Relaxed surfaces of Zr4Si5Se (Cmcm)

Miller indices refer to the conventional cell with roughly a = 3.7 Å, b = 51.4 Å, c = 3.7 Å. A slab's termination, or an adsorbate's site, needn't be the most stable one. Unless it was free, the lattice is the bulk crystal's, which may come from another functional.

A (151) slab (10 Se, 50 Si and 40 Zr atoms), relaxed in r2SCAN:
100
Lattice="5.2295 0 0 1.289 26.6688 0 0 0 28.4884" pbc="T T F"
Si 5.904 22.639 7.433
Zr 3.226 23.293 7.794
Zr 5.873 25.255 8.215
Si 3.197 26.003 8.169
Si 4.505 20.89 8.309
Zr 1.899 20.133 8.446
Se 1.958 12.263 8.771
Zr 4.575 11.424 9.046
Si 3.208 17.687 9.08
Si 5.872 17.68 9.126
Se 4.568 14.349 9.372
Si 0.676 9.007 9.546
Si 3.254 9.009 9.527
Si 3.293 0.662 9.641
Si 1.974 5.742 9.717
Zr 1.95 15.256 9.805
Zr 0.674 1.152 10.064
Zr 4.59 6.579 10.14
Si 3.261 22.019 10.132
Zr 5.869 22.709 10.257
Si 0.616 3.944 10.409
Zr 3.236 3.305 10.571
Zr 3.236 24.75 10.698
Zr 4.546 19.499 10.836
Si 5.838 25.439 10.867
Si 1.935 20.229 11.065
Zr 1.965 10.768 11.283
Si 3.233 17.079 11.535
Si 5.888 17.073 11.537
Se 4.578 11.762 11.596
Si 0.635 8.332 11.924
Si 3.299 8.329 11.919
Se 1.959 13.696 11.976
Zr 4.572 14.658 12.225
Si 4.613 5.03 12.315
Si 1.951 26.614 12.479
Zr 3.275 0.602 12.594
Zr 1.973 5.895 12.569
Si 5.871 21.435 12.687
Zr 3.255 22.087 12.841
Zr 0.668 2.652 13.063
Si 3.276 3.308 13.252
Zr 5.88 24.128 13.287
Zr 1.961 18.844 13.396
Si 3.26 24.785 13.438
Si 4.574 19.629 13.585
Zr 4.582 10.08 13.777
Se 1.968 11.051 13.988
Si 3.28 16.439 14.058
Si 5.869 16.445 14.066
Si 0.679 7.66 14.422
Si 3.268 7.666 14.43
Se 4.58 13.054 14.5
Zr 1.966 14.026 14.712
Si 1.973 4.476 14.904
Zr 4.587 5.261 15.092
Si 4.577 25.989 15.05
Si 3.272 20.797 15.236
Zr 1.957 26.646 15.201
Zr 5.88 21.454 15.425
Zr 3.293 2.018 15.648
Si 0.677 2.67 15.801
Zr 4.575 18.21 15.919
Zr 3.273 23.503 15.895
Si 5.885 24.16 16.009
Si 1.935 19.075 16.174
Zr 1.976 9.447 16.264
Se 4.589 10.409 16.512
Si 3.249 15.776 16.569
Si 5.913 15.773 16.565
Se 1.97 12.343 16.892
Si 0.66 7.032 16.952
Si 3.315 7.026 16.953
Zr 4.583 13.337 17.206
Si 4.613 3.876 17.424
Si 1.999 25.335 17.622
Zr 2.002 4.606 17.652
Zr 4.6 26.024 17.791
Zr 3.312 20.8 17.917
Si 5.932 20.161 18.079
Zr 0.679 1.396 18.231
Zr 1.958 17.526 18.348
Si 3.287 2.086 18.356
Zr 5.874 22.953 18.424
Zr 4.597 8.849 18.683
Si 4.574 18.363 18.771
Si 3.255 23.443 18.847
Si 5.872 15.098 18.942
Si 3.294 15.097 18.961
Se 1.98 9.756 19.116
Si 0.676 6.426 19.362
Si 3.34 6.419 19.409
Zr 1.973 12.681 19.443
Se 4.59 11.842 19.717
Zr 4.649 3.972 20.042
Si 2.043 3.215 20.18
Si 4.64 24.771 20.319
Zr 1.964 25.519 20.273
Zr 3.322 0.812 20.695
Si 0.644 1.467 21.056

A (150) slab (6 Se, 30 Si and 24 Zr atoms), relaxed in r2SCAN:
60
Lattice="3.703 0 0 0 27.4539 0 0 0 25.8419" pbc="T T F"
Si 2.777 25.266 7.598
Se 2.777 16.376 8.192
Zr 0.926 5.176 8.268
Zr 0.926 27.088 8.364
Si 2.777 21.446 8.486
Si 0.926 2.402 8.861
Si 0.926 7.898 8.908
Si 2.777 12.614 8.921
Zr 0.926 23.676 9.057
Zr 2.777 18.929 9.527
Si 2.777 3.788 9.552
Zr 0.926 14.836 9.566
Zr 2.777 9.987 9.811
Si 2.777 25.882 9.853
Si 0.926 21.021 10.06
Si 0.926 12.072 10.439
Zr 2.777 6.471 10.483
Zr 2.777 1.095 10.677
Se 0.926 17.464 10.826
Si 2.777 23.806 11.084
Si 0.926 8.535 11.186
Zr 0.926 3.854 11.565
Se 2.777 14.972 11.645
Zr 0.926 25.944 11.804
Si 2.777 20.402 11.925
Si 2.777 11.361 12.248
Si 0.926 6.501 12.488
Zr 0.926 22.454 12.611
Si 0.926 1.129 12.674
Zr 2.777 17.777 12.858
Zr 0.926 13.401 12.984
Si 2.777 2.596 13.168
Zr 2.777 8.725 13.231
Si 2.777 24.678 13.354
Si 0.926 19.818 13.594
Si 0.926 10.777 13.917
Zr 2.777 5.235 14.038
Se 0.926 16.207 14.197
Zr 2.777 27.325 14.277
Si 2.777 22.644 14.656
Si 0.926 7.373 14.758
Se 2.777 13.715 15.016
Zr 0.926 2.63 15.164
Si 2.777 19.107 15.403
Zr 0.926 24.708 15.359
Si 2.777 10.158 15.782
Si 0.926 5.297 15.988
Zr 0.926 21.191 16.031
Zr 0.926 12.25 16.315
Zr 2.777 16.343 16.276
Si 0.926 27.391 16.29
Zr 2.777 7.503 16.785
Si 0.926 18.565 16.921
Si 2.777 23.281 16.934
Si 2.777 1.323 16.981
Si 0.926 9.733 17.356
Zr 2.777 4.091 17.478
Se 0.926 14.803 17.65
Zr 2.777 26.003 17.574
Si 0.926 5.913 18.244

A (061) slab (8 Se, 40 Si and 32 Zr atoms), relaxed in r2SCAN:
80
Lattice="3.6926 0 0 -1.8463 28.1408 0 0 0 29.7217" pbc="T T F"
Zr 0 26 7.688
Si 1.846 0.567 8.165
Se 1.846 9.297 8.545
Si 0 23.299 8.469
Si 1.846 27.414 8.935
Si 1.846 13.07 9.025
Si 1.846 4.288 9.147
Zr 1.846 21.445 9.385
Zr 0 2.133 9.813
Zr 0 10.912 9.833
Zr 1.846 15.656 9.828
Zr 1.846 24.784 9.939
Zr 1.846 6.861 10.045
Si 1.846 18.718 10.089
Si 0 13.706 10.555
Si 0 4.816 10.695
Si 0 17.406 10.825
Si 0 22.728 10.797
Zr 0 27.472 10.93
Se 0 8.387 11.257
Si 1.846 2.105 11.824
Zr 0 20.124 11.757
Se 1.846 10.935 11.917
Si 0 24.872 11.958
Si 1.846 14.557 12.28
Si 0 0.664 12.416
Si 1.846 5.507 12.518
Zr 1.846 22.792 12.781
Zr 1.846 17.308 12.963
Zr 0 12.594 13.167
Zr 0 3.53 13.318
Zr 1.846 8.184 13.314
Zr 1.846 26.22 13.456
Si 1.846 20.219 13.765
Si 0 15.338 13.868
Si 0 6.209 14.174
Si 0 24.15 14.274
Zr 1.846 0.75 14.417
Si 0 18.798 14.361
Se 0 9.846 14.502
Se 1.846 12.447 15.22
Zr 0 21.544 15.304
Si 1.846 3.495 15.361
Si 0 26.284 15.448
Si 1.846 16.084 15.548
Si 1.846 6.956 15.854
Si 0 2.074 15.956
Zr 1.846 24.215 16.266
Zr 0 14.11 16.408
Zr 1.846 18.764 16.403
Zr 1.846 9.699 16.554
Zr 0 4.985 16.759
Zr 1.846 27.642 16.941
Si 0 16.786 17.204
Si 1.846 21.629 17.306
Si 0 7.736 17.442
Se 0 11.358 17.804
Si 0 25.562 17.764
Si 0 20.189 17.898
Zr 1.846 2.17 17.965
Se 1.846 13.907 18.464
Zr 0 22.962 18.792
Si 1.846 4.887 18.896
Si 0 27.706 18.925
Si 1.846 17.478 19.026
Si 1.846 8.587 19.166
Si 0 3.575 19.633
Zr 0 15.432 19.677
Zr 1.846 25.65 19.783
Zr 0 6.637 19.894
Zr 1.846 11.382 19.889
Zr 1.846 20.16 19.909
Zr 0 0.849 20.337
Si 0 18.006 20.574
Si 0 9.223 20.697
Si 1.846 23.021 20.787
Se 0 12.996 21.176
Si 0 27.135 21.253
Si 0 21.727 21.557
Zr 0 24.434 22.034
